Relaxed point defects in C (R-3m)

Each is one defect in a periodic cell, named by the atoms that it adds and removes. Nearby atoms may have rearranged, and its site needn't be the most stable one. Unless it was free, the lattice is the bulk crystal's, which may come from another functional.

B in place of one C atom (BC59, charge -1), loosely relaxed in r2SCAN+rVV10:
60
Lattice="-4.5752 -7.9244 0 -9.1504 0 0 -4.5752 -2.6415 -8.1698" pbc="T T T"
C -9.862 -6.504 -7.192
C -8.415 -6.512 -7.184
C -10.58 -5.299 -7.224
C -7.72 -5.302 -7.188
C -8.443 -4.05 -7.2
C -9.845 -4.033 -7.235
C -11.81 -5.175 -6.502
C -10.569 -3.038 -6.503
C -10.318 -7.597 -6.406
C -7.957 -7.595 -6.387
C -6.553 -5.16 -6.39
C -7.727 -3.111 -6.409
B -11.892 -3.7 -6.02
C -9.141 -8.291 -5.869
C -6.536 -3.787 -5.874
C -12.191 -6.24 -5.685
C -9.844 -2.168 -5.688
C -11.466 -7.445 -5.644
C -6.809 -7.448 -5.628
C -6.111 -6.224 -5.623
C -8.435 -2.2 -5.641
C -12.321 -3.45 -4.662
C -9.138 -8.855 -4.645
C -6.065 -3.52 -4.644
C -11.669 -8.178 -4.36
C -12.92 -6.033 -4.38
C -7.9 -1.663 -4.353
C -10.392 -1.638 -4.381
C -6.602 -8.192 -4.344
C -5.368 -6.037 -4.339
C -10.384 -8.926 -3.8
C -7.896 -8.925 -3.784
C -12.916 -4.521 -3.809
C -5.381 -4.55 -3.787
C -11.702 -2.39 -3.803
C -6.611 -2.404 -3.797
C -12.226 -7.061 -3.52
C -6.044 -7.08 -3.48
C -9.151 -1.724 -3.519
C -9.852 -8.376 -2.516
C -8.44 -8.383 -2.505
C -6.118 -4.352 -2.51
C -12.185 -4.348 -2.52
C -11.484 -3.121 -2.516
C -6.823 -3.131 -2.509
C -11.76 -6.788 -2.284
C -6.535 -6.794 -2.255
C -9.153 -2.276 -2.285
C -10.557 -7.457 -1.76
C -11.741 -5.414 -1.757
C -10.335 -2.973 -1.756
C -7.974 -2.98 -1.756
C -7.737 -7.466 -1.739
C -6.554 -5.418 -1.74
C -9.849 -6.523 -0.958
C -10.572 -5.27 -0.96
C -9.875 -4.058 -0.961
C -8.427 -4.063 -0.955
C -8.449 -6.526 -0.947
C -7.725 -5.272 -0.948

B in place of one C atom (BC59, charge +1), loosely relaxed in r2SCAN+rVV10:
60
Lattice="-4.5752 -7.9244 0 -9.1504 0 0 -4.5752 -2.6415 -8.1698" pbc="T T T"
C -9.86 -6.496 -7.227
C -8.417 -6.496 -7.214
C -10.564 -5.284 -7.234
C -7.716 -5.284 -7.209
C -9.841 -4.031 -7.226
C -8.443 -4.034 -7.212
C -10.323 -7.587 -6.431
C -7.965 -7.582 -6.409
C -11.739 -5.14 -6.448
C -6.558 -5.134 -6.397
C -10.555 -3.088 -6.428
C -7.742 -3.109 -6.387
C -9.146 -8.294 -5.909
C -11.747 -3.768 -5.923
C -6.561 -3.777 -5.851
C -11.477 -7.444 -5.685
C -12.187 -6.216 -5.691
C -9.862 -2.162 -5.656
C -6.821 -7.437 -5.644
C -6.119 -6.211 -5.63
C -8.453 -2.185 -5.632
C -9.154 -8.855 -4.682
C -12.22 -3.503 -4.683
C -6.082 -3.513 -4.599
C -11.682 -8.167 -4.391
C -6.629 -8.173 -4.358
C -12.916 -6.029 -4.399
C -10.401 -1.626 -4.365
C -7.922 -1.634 -4.354
C -5.373 -6.024 -4.348
C -12.9 -4.544 -3.852
C -10.395 -8.915 -3.842
C -7.916 -8.927 -3.816
C -5.328 -4.535 -3.808
C -11.693 -2.377 -3.827
C -6.634 -2.364 -3.783
C -12.225 -7.055 -3.551
C -6.075 -7.061 -3.486
C -9.164 -1.701 -3.506
C -9.872 -8.381 -2.55
C -12.17 -4.354 -2.555
C -8.468 -8.397 -2.53
C -11.488 -3.117 -2.538
C -6.809 -3.028 -2.455
B -6.007 -4.338 -2.417
C -11.767 -6.796 -2.3
C -9.171 -2.273 -2.282
C -6.559 -6.807 -2.221
C -10.583 -7.471 -1.776
C -11.75 -5.43 -1.772
C -10.333 -2.995 -1.786
C -7.978 -2.96 -1.759
C -7.768 -7.49 -1.746
C -6.512 -5.494 -1.606
C -9.875 -6.549 -0.954
C -10.588 -5.295 -0.972
C -9.862 -4.089 -0.98
C -8.434 -4.086 -0.959
C -8.48 -6.559 -0.938
C -7.725 -5.32 -0.908

B in place of one C atom (BC59, atomic moments summing to 0.6 μB), loosely relaxed in r2SCAN+rVV10:
60
Lattice="-4.5752 -7.9244 0 -9.1504 0 0 -4.5752 -2.6415 -8.1698" pbc="T T T"
C -9.875 -6.508 -7.237
C -8.435 -6.504 -7.229
C -10.57 -5.288 -7.233
C -7.737 -5.29 -7.235
C -9.851 -4.035 -7.223
C -8.454 -4.036 -7.222
C -10.33 -7.597 -6.437
C -7.976 -7.592 -6.417
C -6.567 -5.155 -6.441
C -11.734 -5.141 -6.433
C -10.559 -3.097 -6.414
C -7.744 -3.113 -6.402
C -9.154 -8.297 -5.902
C -11.751 -3.773 -5.897
C -6.551 -3.791 -5.885
C -6.826 -7.452 -5.662
C -11.462 -7.441 -5.666
C -6.102 -6.238 -5.693
C -9.861 -2.175 -5.65
C -12.133 -6.197 -5.642
C -8.45 -2.192 -5.632
C -9.16 -8.858 -4.668
C -12.234 -3.498 -4.665
C -6.07 -3.5 -4.636
C -11.662 -8.164 -4.372
C -6.636 -8.196 -4.359
C -12.816 -6.008 -4.357
B -5.334 -6.049 -4.358
C -10.406 -1.632 -4.365
C -7.924 -1.632 -4.348
C -10.394 -8.924 -3.81
C -7.922 -8.937 -3.811
C -12.913 -4.541 -3.814
C -5.36 -4.497 -3.781
C -11.696 -2.382 -3.806
C -6.645 -2.384 -3.802
C -6.059 -7.117 -3.476
C -12.176 -7.031 -3.531
C -9.169 -1.699 -3.501
C -9.864 -8.377 -2.521
C -8.461 -8.397 -2.514
C -12.179 -4.352 -2.525
C -6.109 -4.337 -2.505
C -11.497 -3.12 -2.516
C -6.842 -3.117 -2.511
C -11.754 -6.792 -2.257
C -6.559 -6.819 -2.252
C -9.169 -2.269 -2.275
C -7.763 -7.465 -1.75
C -6.563 -5.422 -1.757
C -10.345 -2.973 -1.757
C -7.985 -2.968 -1.754
C -10.573 -7.462 -1.734
C -11.74 -5.422 -1.747
C -7.736 -5.27 -0.965
C -8.439 -4.055 -0.96
C -9.86 -6.524 -0.932
C -8.463 -6.517 -0.95
C -10.581 -5.27 -0.937
C -9.881 -4.058 -0.95

One interstitial H atom (C60H, charge +1), loosely relaxed in r2SCAN+rVV10:
61
Lattice="-4.5752 -7.9244 0 -9.1504 0 0 -4.5752 -2.6415 -8.1698" pbc="T T T"
C -10.536 -5.316 -7.259
C -9.811 -4.063 -7.262
C -9.837 -6.513 -7.234
C -8.392 -6.531 -7.233
C -7.694 -5.315 -7.229
C -8.425 -4.071 -7.234
C -10.298 -7.585 -6.393
C -7.939 -7.607 -6.422
C -11.696 -5.155 -6.429
C -6.535 -5.167 -6.414
C -10.533 -3.139 -6.437
C -7.728 -3.134 -6.395
C -9.125 -8.283 -5.881
C -11.663 -3.833 -5.914
C -6.529 -3.798 -5.887
C -6.796 -7.458 -5.655
C -9.835 -2.214 -5.651
C -11.459 -7.454 -5.647
C -12.147 -6.224 -5.641
C -6.092 -6.233 -5.649
C -8.422 -2.197 -5.648
H -4.163 -2.863 -5.152
C -12.419 -3.389 -4.741
C -9.127 -8.831 -4.638
C -6.066 -3.531 -4.644
C -11.661 -8.19 -4.358
C -6.59 -8.186 -4.359
C -12.89 -6.031 -4.364
C -5.365 -6.042 -4.351
C -10.379 -1.659 -4.376
C -7.887 -1.656 -4.356
C -10.366 -8.921 -3.801
C -7.874 -8.92 -3.789
C -5.366 -4.564 -3.786
C -12.927 -4.543 -3.824
C -11.68 -2.371 -3.819
C -6.603 -2.414 -3.802
C -12.207 -7.073 -3.514
C -6.037 -7.078 -3.501
C -9.133 -1.733 -3.516
C -12.149 -4.366 -2.569
C -11.452 -3.142 -2.563
C -9.832 -8.386 -2.51
C -8.42 -8.388 -2.5
C -6.102 -4.363 -2.504
C -6.799 -3.136 -2.509
C -11.742 -6.8 -2.282
C -6.527 -6.795 -2.265
C -9.129 -2.286 -2.286
C -10.541 -7.467 -1.752
C -11.72 -5.422 -1.775
C -10.316 -2.983 -1.779
C -7.949 -2.982 -1.752
C -7.718 -7.47 -1.734
C -6.541 -5.427 -1.733
C -10.56 -5.272 -0.969
C -9.862 -4.06 -0.971
C -9.834 -6.527 -0.95
C -8.434 -6.532 -0.937
C -7.711 -5.275 -0.937
C -8.412 -4.064 -0.948

One interstitial H atom (C60H, atomic moments summing to 0.6 μB), loosely relaxed in r2SCAN+rVV10:
61
Lattice="-4.5752 -7.9244 0 -9.1504 0 0 -4.5752 -2.6415 -8.1698" pbc="T T T"
C -9.835 -6.524 -7.226
C -8.389 -6.532 -7.221
C -10.527 -5.32 -7.242
C -7.692 -5.317 -7.218
C -9.807 -4.07 -7.244
C -8.417 -4.067 -7.225
C -10.299 -7.604 -6.412
C -7.936 -7.608 -6.41
C -11.691 -5.155 -6.419
C -6.535 -5.168 -6.404
C -10.532 -3.141 -6.425
C -7.713 -3.126 -6.411
C -9.123 -8.289 -5.878
C -11.688 -3.815 -5.933
C -6.528 -3.798 -5.88
C -11.454 -7.454 -5.655
C -12.154 -6.233 -5.658
C -9.832 -2.196 -5.665
C -8.422 -2.2 -5.656
C -6.79 -7.458 -5.647
C -6.09 -6.234 -5.639
H -4.193 -2.864 -5.103
C -12.426 -3.391 -4.742
C -9.122 -8.842 -4.643
C -6.048 -3.519 -4.647
C -11.659 -8.183 -4.361
C -6.589 -8.192 -4.353
C -12.896 -6.032 -4.374
C -10.378 -1.654 -4.377
C -7.889 -1.655 -4.364
C -5.359 -6.045 -4.346
C -10.367 -8.923 -3.804
C -7.876 -8.923 -3.784
C -5.365 -4.564 -3.787
C -12.923 -4.548 -3.823
C -11.678 -2.376 -3.823
C -6.601 -2.403 -3.802
C -12.212 -7.068 -3.518
C -6.035 -7.084 -3.492
C -9.133 -1.728 -3.519
C -12.146 -4.363 -2.571
C -11.451 -3.142 -2.566
C -9.836 -8.382 -2.514
C -8.423 -8.387 -2.499
C -6.103 -4.362 -2.508
C -6.804 -3.138 -2.516
C -11.742 -6.8 -2.286
C -6.522 -6.8 -2.261
C -9.132 -2.28 -2.289
C -10.543 -7.467 -1.752
C -11.72 -5.422 -1.781
C -10.316 -2.982 -1.781
C -7.953 -2.98 -1.759
C -7.722 -7.47 -1.735
C -6.543 -5.426 -1.738
C -9.836 -6.526 -0.953
C -10.561 -5.271 -0.974
C -9.862 -4.059 -0.975
C -8.413 -4.061 -0.957
C -8.436 -6.529 -0.942
C -7.714 -5.273 -0.946

Fe in place of one C atom (C59Fe, charge -2), loosely relaxed in r2SCAN+rVV10:
60
Lattice="-4.5752 -7.9244 0 -9.1504 0 0 -4.5752 -2.6415 -8.1698" pbc="T T T"
C -9.879 -6.505 -7.252
C -8.43 -6.505 -7.23
C -10.577 -5.286 -7.242
C -7.732 -5.29 -7.22
C -9.854 -4.034 -7.239
C -8.459 -4.043 -7.221
C -10.332 -7.595 -6.439
C -7.982 -7.597 -6.434
C -11.751 -5.131 -6.447
C -6.569 -5.139 -6.411
C -10.58 -3.091 -6.446
C -7.75 -3.115 -6.404
C -9.159 -8.296 -5.916
C -11.767 -3.763 -5.932
C -6.581 -3.787 -5.86
C -11.482 -7.432 -5.672
C -6.832 -7.437 -5.661
C -12.189 -6.215 -5.677
C -6.119 -6.229 -5.661
C -9.87 -2.175 -5.659
C -8.465 -2.201 -5.636
C -9.164 -8.908 -4.702
C -12.254 -3.476 -4.692
C -6.087 -3.516 -4.614
C -11.693 -8.18 -4.392
C -6.633 -8.17 -4.366
C -12.931 -6.037 -4.388
C -5.377 -6.027 -4.375
C -10.402 -1.614 -4.369
C -7.923 -1.645 -4.359
C -12.917 -4.523 -3.865
C -5.331 -4.539 -3.871
C -10.402 -8.929 -3.841
C -7.925 -8.935 -3.828
C -11.695 -2.38 -3.822
C -6.631 -2.389 -3.771
C -12.305 -7.102 -3.525
C -6.043 -7.07 -3.492
C -9.16 -1.643 -3.5
C -9.875 -8.369 -2.562
C -8.471 -8.382 -2.545
C -12.317 -4.299 -2.466
C -11.509 -3.119 -2.525
C -6.737 -3.014 -2.387
C -11.793 -6.789 -2.298
C -9.158 -2.308 -2.315
C -6.559 -6.795 -2.249
Fe -5.362 -4.166 -2.007
C -10.605 -7.471 -1.782
C -7.76 -7.482 -1.757
C -11.796 -5.439 -1.755
C -10.335 -2.998 -1.804
C -7.97 -2.964 -1.749
C -6.505 -5.482 -1.598
C -9.886 -6.543 -0.979
C -8.492 -6.543 -0.971
C -10.604 -5.294 -0.985
C -9.873 -4.097 -1.002
C -8.442 -4.085 -0.964
C -7.74 -5.313 -0.912

Fe in place of one C atom (C59Fe), relaxed in r2SCAN+rVV10:
60
Lattice="-4.5752 -7.9244 0 -9.1504 0 0 -4.5752 -2.6415 -8.1698" pbc="T T T"
C -9.866 -6.504 -7.248
C -8.413 -6.504 -7.221
C -10.565 -5.285 -7.237
C -7.718 -5.288 -7.209
C -9.842 -4.027 -7.23
C -8.445 -4.037 -7.21
C -10.325 -7.589 -6.438
C -7.963 -7.59 -6.424
C -11.734 -5.139 -6.44
C -6.561 -5.145 -6.393
C -10.559 -3.086 -6.437
C -7.748 -3.109 -6.387
C -9.146 -8.293 -5.911
C -11.752 -3.762 -5.921
C -6.576 -3.787 -5.839
C -11.473 -7.442 -5.682
C -6.818 -7.442 -5.654
C -12.181 -6.216 -5.685
C -9.864 -2.163 -5.66
C -6.107 -6.225 -5.649
C -8.455 -2.188 -5.634
C -9.153 -8.856 -4.685
C -12.213 -3.493 -4.681
C -6.116 -3.537 -4.586
C -11.673 -8.175 -4.39
C -6.624 -8.168 -4.359
C -12.914 -6.032 -4.393
C -5.364 -6.029 -4.365
C -10.397 -1.618 -4.364
C -7.919 -1.644 -4.347
C -12.907 -4.525 -3.868
C -5.325 -4.54 -3.859
C -10.39 -8.922 -3.836
C -7.913 -8.928 -3.822
C -11.69 -2.375 -3.816
C -6.628 -2.388 -3.759
C -12.221 -7.057 -3.545
C -6.065 -7.046 -3.492
C -9.158 -1.704 -3.507
C -9.863 -8.376 -2.549
C -8.455 -8.381 -2.535
C -12.286 -4.319 -2.482
C -11.508 -3.108 -2.515
C -6.742 -3.002 -2.374
C -11.778 -6.793 -2.299
C -6.55 -6.778 -2.25
C -9.154 -2.305 -2.301
Fe -5.361 -4.146 -2.001
C -10.58 -7.473 -1.78
C -7.761 -7.467 -1.76
C -11.778 -5.426 -1.762
C -10.337 -3.003 -1.795
C -7.963 -2.957 -1.734
C -6.487 -5.461 -1.589
C -9.878 -6.544 -0.975
C -8.479 -6.536 -0.967
C -10.598 -5.292 -0.98
C -9.871 -4.092 -0.998
C -8.432 -4.081 -0.959
C -7.726 -5.301 -0.899

Fe in place of one C atom (C59Fe, charge +2, atomic moments summing to 1.8 μB), loosely relaxed in r2SCAN+rVV10:
60
Lattice="-4.5752 -7.9244 0 -9.1504 0 0 -4.5752 -2.6415 -8.1698" pbc="T T T"
C -9.893 -6.504 -7.263
C -8.438 -6.5 -7.242
C -10.588 -5.28 -7.235
C -7.744 -5.286 -7.233
C -9.868 -4.029 -7.231
C -8.468 -4.033 -7.228
C -10.347 -7.59 -6.449
C -7.986 -7.588 -6.438
C -11.759 -5.134 -6.429
C -6.586 -5.147 -6.409
C -10.58 -3.092 -6.425
C -7.767 -3.107 -6.41
C -9.164 -8.283 -5.927
C -11.777 -3.764 -5.904
C -6.607 -3.8 -5.857
C -11.491 -7.438 -5.679
C -6.833 -7.449 -5.67
C -12.2 -6.209 -5.676
C -6.128 -6.231 -5.661
C -9.884 -2.173 -5.659
C -8.466 -2.191 -5.643
C -9.164 -8.843 -4.688
C -12.245 -3.487 -4.667
C -6.139 -3.539 -4.6
C -11.686 -8.172 -4.39
C -6.634 -8.175 -4.373
C -12.93 -6.032 -4.381
C -5.387 -6.034 -4.378
C -10.408 -1.628 -4.366
C -7.925 -1.639 -4.362
C -5.362 -4.553 -3.887
C -10.398 -8.912 -3.844
C -7.922 -8.927 -3.83
C -12.931 -4.53 -3.844
C -11.701 -2.373 -3.811
C -6.627 -2.381 -3.782
C -12.235 -7.058 -3.538
C -6.077 -7.06 -3.515
C -9.16 -1.722 -3.523
C -9.872 -8.372 -2.555
C -8.457 -8.385 -2.542
C -12.274 -4.319 -2.468
C -11.511 -3.104 -2.507
C -6.751 -2.994 -2.418
C -11.781 -6.793 -2.288
C -6.545 -6.803 -2.262
C -9.155 -2.313 -2.299
Fe -5.33 -4.149 -1.993
C -10.584 -7.475 -1.773
C -7.76 -7.481 -1.766
C -10.332 -3.003 -1.786
C -7.961 -2.98 -1.766
C -11.773 -5.433 -1.75
C -6.482 -5.504 -1.619
C -9.875 -6.548 -0.967
C -8.472 -6.549 -0.966
C -10.589 -5.298 -0.966
C -9.864 -4.096 -0.99
C -8.426 -4.094 -0.971
C -7.723 -5.315 -0.935

Fe in place of one C atom (C59Fe, charge -3, atomic moments summing to 2.4 μB), loosely relaxed in r2SCAN+rVV10:
60
Lattice="-4.5752 -7.9244 0 -9.1504 0 0 -4.5752 -2.6415 -8.1698" pbc="T T T"
C -9.928 -6.49 -7.253
C -10.609 -5.265 -7.266
C -8.498 -6.505 -7.236
C -7.784 -5.292 -7.246
C -9.871 -4.017 -7.248
C -8.479 -4.04 -7.225
C -6.601 -5.158 -6.474
C -11.792 -5.087 -6.502
C -10.388 -7.598 -6.436
C -8.058 -7.608 -6.433
C -10.572 -3.08 -6.441
C -7.746 -3.126 -6.403
C -9.222 -8.295 -5.891
C -11.755 -3.758 -5.921
C -6.538 -3.799 -5.919
C -6.158 -6.285 -5.78
C -6.905 -7.471 -5.676
C -11.51 -7.444 -5.667
C -9.862 -2.179 -5.654
C -12.149 -6.161 -5.648
C -8.456 -2.194 -5.639
C -9.202 -8.883 -4.659
C -12.225 -3.465 -4.67
C -6 -3.48 -4.688
Fe -14.053 -6.288 -4.46
C -11.702 -8.155 -4.352
C -6.695 -8.226 -4.378
C -10.427 -1.638 -4.37
C -7.925 -1.63 -4.357
C -12.271 -5.833 -4.255
C -7.965 -8.951 -3.802
C -10.431 -8.913 -3.799
C -12.831 -4.526 -3.786
C -5.302 -4.441 -3.799
C -11.7 -2.386 -3.789
C -6.643 -2.395 -3.823
C -12.231 -7.019 -3.468
C -9.178 -1.668 -3.508
C -6.066 -7.237 -3.446
C -6.092 -4.358 -2.551
C -6.848 -3.155 -2.559
C -9.909 -8.359 -2.501
C -8.509 -8.387 -2.503
C -11.489 -3.112 -2.478
C -12.187 -4.318 -2.444
C -6.581 -6.844 -2.251
C -9.161 -2.279 -2.297
C -11.826 -6.797 -2.118
C -6.557 -5.455 -1.79
C -7.978 -2.986 -1.786
C -7.786 -7.47 -1.735
C -10.613 -7.44 -1.692
C -11.763 -5.424 -1.672
C -10.325 -2.946 -1.722
C -7.727 -5.277 -0.984
C -8.422 -4.067 -0.975
C -9.864 -6.502 -0.899
C -8.468 -6.516 -0.942
C -10.571 -5.256 -0.89
C -9.862 -4.046 -0.944

Fe in place of one C atom (C59Fe, charge -1, atomic moments summing to 0.7 μB), relaxed in r2SCAN+rVV10:
60
Lattice="-4.5752 -7.9244 0 -9.1504 0 0 -4.5752 -2.6415 -8.1698" pbc="T T T"
C -9.872 -6.504 -7.247
C -8.42 -6.505 -7.225
C -10.569 -5.285 -7.24
C -7.725 -5.289 -7.215
C -9.848 -4.03 -7.236
C -8.452 -4.04 -7.216
C -10.331 -7.588 -6.437
C -7.97 -7.592 -6.428
C -11.74 -5.135 -6.442
C -6.568 -5.145 -6.398
C -10.569 -3.087 -6.444
C -7.751 -3.112 -6.396
C -9.153 -8.294 -5.914
C -11.76 -3.761 -5.929
C -6.58 -3.787 -5.85
C -11.478 -7.436 -5.677
C -6.825 -7.44 -5.656
C -12.185 -6.212 -5.681
C -6.112 -6.227 -5.654
C -9.868 -2.169 -5.661
C -8.461 -2.194 -5.636
C -9.159 -8.866 -4.69
C -12.228 -3.489 -4.686
C -6.113 -3.533 -4.595
C -11.687 -8.18 -4.393
C -6.628 -8.167 -4.36
C -12.925 -6.032 -4.393
C -5.374 -6.027 -4.369
C -10.4 -1.616 -4.367
C -7.921 -1.644 -4.356
C -12.912 -4.524 -3.871
C -5.329 -4.537 -3.864
C -10.397 -8.923 -3.839
C -7.919 -8.93 -3.825
C -11.693 -2.378 -3.82
C -6.631 -2.39 -3.765
C -12.263 -7.076 -3.539
C -6.056 -7.057 -3.491
C -9.161 -1.675 -3.506
C -9.87 -8.372 -2.556
C -8.464 -8.381 -2.539
C -12.313 -4.305 -2.472
C -11.512 -3.115 -2.52
C -6.743 -3.013 -2.382
C -11.785 -6.787 -2.3
C -9.159 -2.314 -2.315
C -6.557 -6.784 -2.248
Fe -5.353 -4.156 -1.994
C -10.594 -7.47 -1.784
C -7.761 -7.475 -1.756
C -11.79 -5.431 -1.759
C -10.34 -3 -1.797
C -7.971 -2.97 -1.748
C -6.492 -5.48 -1.579
C -9.885 -6.544 -0.976
C -8.49 -6.542 -0.967
C -10.605 -5.293 -0.982
C -9.875 -4.096 -1
C -8.441 -4.089 -0.959
C -7.735 -5.311 -0.904

Fe in place of one C atom (C59Fe, charge +1, atomic moments summing to 1.1 μB), loosely relaxed in r2SCAN+rVV10:
60
Lattice="-4.5752 -7.9244 0 -9.1504 0 0 -4.5752 -2.6415 -8.1698" pbc="T T T"
C -9.88 -6.498 -7.242
C -8.425 -6.496 -7.221
C -10.579 -5.278 -7.224
C -7.729 -5.282 -7.214
C -9.855 -4.023 -7.221
C -8.457 -4.03 -7.211
C -10.334 -7.583 -6.429
C -7.971 -7.585 -6.428
C -11.746 -5.132 -6.422
C -6.567 -5.143 -6.404
C -10.566 -3.087 -6.417
C -7.755 -3.101 -6.395
C -9.151 -8.289 -5.913
C -11.76 -3.761 -5.892
C -6.586 -3.789 -5.848
C -11.479 -7.433 -5.668
C -6.82 -7.444 -5.664
C -12.185 -6.207 -5.664
C -6.114 -6.223 -5.656
C -9.868 -2.166 -5.65
C -8.455 -2.181 -5.637
C -9.151 -8.846 -4.684
C -12.228 -3.484 -4.656
C -6.122 -3.531 -4.599
C -11.673 -8.167 -4.378
C -6.622 -8.169 -4.366
C -12.918 -6.03 -4.37
C -5.373 -6.025 -4.37
C -10.394 -1.622 -4.356
C -7.913 -1.635 -4.353
C -5.346 -4.541 -3.874
C -10.383 -8.91 -3.835
C -7.91 -8.924 -3.823
C -12.919 -4.524 -3.833
C -11.687 -2.369 -3.8
C -6.616 -2.379 -3.775
C -12.222 -7.055 -3.523
C -6.066 -7.051 -3.509
C -9.147 -1.711 -3.51
C -9.854 -8.372 -2.545
C -8.445 -8.381 -2.535
C -12.262 -4.316 -2.454
C -11.495 -3.098 -2.495
C -6.737 -2.988 -2.411
C -11.767 -6.792 -2.28
C -6.534 -6.794 -2.258
C -9.139 -2.299 -2.298
Fe -5.308 -4.138 -1.989
C -10.565 -7.472 -1.769
C -7.745 -7.475 -1.759
C -10.315 -3 -1.784
C -7.939 -2.971 -1.759
C -11.759 -5.426 -1.74
C -6.459 -5.494 -1.607
C -9.854 -6.544 -0.965
C -8.454 -6.546 -0.96
C -10.57 -5.293 -0.968
C -9.843 -4.093 -0.994
C -8.404 -4.091 -0.972
C -7.696 -5.309 -0.923

Fe in place of one C atom (C59Fe, charge -4, atomic moments summing to 1.8 μB), loosely relaxed in r2SCAN+rVV10:
60
Lattice="-4.5752 -7.9244 0 -9.1504 0 0 -4.5752 -2.6415 -8.1698" pbc="T T T"
C -9.931 -6.487 -7.257
C -10.611 -5.264 -7.266
C -8.506 -6.505 -7.232
C -7.791 -5.293 -7.237
C -9.875 -4.018 -7.244
C -8.484 -4.046 -7.216
C -6.606 -5.159 -6.461
C -11.8 -5.077 -6.508
C -10.388 -7.606 -6.438
C -8.067 -7.626 -6.448
C -10.586 -3.079 -6.447
C -7.741 -3.129 -6.398
C -9.225 -8.298 -5.895
C -11.758 -3.759 -5.909
C -6.538 -3.799 -5.916
C -6.162 -6.292 -5.766
C -6.912 -7.472 -5.679
C -11.511 -7.44 -5.666
C -9.867 -2.182 -5.656
C -12.137 -6.154 -5.638
C -8.464 -2.191 -5.642
C -9.208 -8.921 -4.671
C -12.23 -3.464 -4.66
C -5.958 -3.446 -4.698
Fe -14.034 -6.274 -4.46
C -11.696 -8.156 -4.352
C -6.707 -8.226 -4.378
C -10.427 -1.638 -4.369
C -7.932 -1.626 -4.358
C -12.255 -5.837 -4.246
C -7.972 -8.952 -3.812
C -10.432 -8.917 -3.791
C -12.828 -4.534 -3.779
C -5.298 -4.433 -3.806
C -11.693 -2.394 -3.788
C -6.648 -2.384 -3.825
C -6.05 -7.243 -3.463
C -12.243 -7.024 -3.463
C -9.183 -1.657 -3.504
C -6.098 -4.356 -2.569
C -6.857 -3.157 -2.571
C -9.905 -8.357 -2.5
C -8.506 -8.381 -2.511
C -11.486 -3.12 -2.474
C -12.191 -4.317 -2.436
C -6.576 -6.848 -2.272
C -9.166 -2.278 -2.293
C -11.824 -6.791 -2.102
C -6.555 -5.46 -1.806
C -7.983 -2.987 -1.794
C -7.78 -7.464 -1.744
C -10.61 -7.436 -1.69
C -11.765 -5.426 -1.657
C -10.323 -2.94 -1.71
C -7.721 -5.277 -0.995
C -8.423 -4.068 -0.975
C -9.856 -6.498 -0.9
C -8.461 -6.515 -0.948
C -10.566 -5.256 -0.881
C -9.858 -4.047 -0.93

Cu in place of one C atom (C59Cu, charge -3), loosely relaxed in r2SCAN+rVV10:
60
Lattice="-4.5752 -7.9244 0 -9.1504 0 0 -4.5752 -2.6415 -8.1698" pbc="T T T"
C -9.808 -6.623 -7.178
C -8.387 -6.566 -7.162
C -10.63 -5.471 -7.168
C -7.738 -5.341 -7.16
C -9.943 -4.154 -7.096
C -8.535 -4.138 -7.124
C -11.947 -5.521 -6.621
C -10.158 -7.788 -6.399
C -7.892 -7.656 -6.352
C -6.532 -5.144 -6.426
C -7.799 -3.171 -6.375
C -10.64 -3.108 -6.393
C -8.975 -8.467 -5.927
C -12.26 -6.658 -5.864
C -6.58 -3.803 -5.878
Cu -12.358 -3.855 -5.836
C -11.364 -7.73 -5.734
C -6.729 -7.41 -5.606
C -6.087 -6.179 -5.614
C -8.458 -2.261 -5.588
C -9.877 -2.235 -5.611
C -6.099 -3.534 -4.652
C -8.932 -9.214 -4.627
C -13.01 -6.533 -4.582
C -11.512 -8.305 -4.399
C -3.613 -2.711 -4.42
C -6.521 -8.087 -4.309
C -5.266 -5.984 -4.333
C -7.862 -1.692 -4.334
C -10.349 -1.576 -4.324
C -10.272 -9.023 -3.806
C -5.324 -4.512 -3.806
C -3.942 -3.947 -3.771
C -6.591 -2.433 -3.782
C -7.776 -8.739 -3.687
C -12.216 -7.185 -3.64
C -11.611 -2.158 -3.643
C -9.093 -1.652 -3.484
C -5.983 -6.992 -3.45
C -12.141 -4.211 -2.661
C -9.808 -8.343 -2.548
C -8.419 -8.251 -2.492
C -6.083 -4.336 -2.491
C -6.788 -3.128 -2.489
C -11.393 -3.028 -2.503
C -11.759 -6.768 -2.378
C -6.499 -6.734 -2.213
C -9.086 -2.211 -2.247
C -11.716 -5.372 -1.956
C -10.563 -7.392 -1.839
C -7.698 -7.393 -1.683
C -6.52 -5.374 -1.694
C -10.259 -2.904 -1.73
C -7.928 -2.94 -1.728
C -10.565 -5.216 -1.086
C -9.852 -6.455 -1.024
C -9.847 -4.018 -0.986
C -8.445 -6.455 -0.934
C -7.705 -5.22 -0.907
C -8.401 -4.017 -0.929
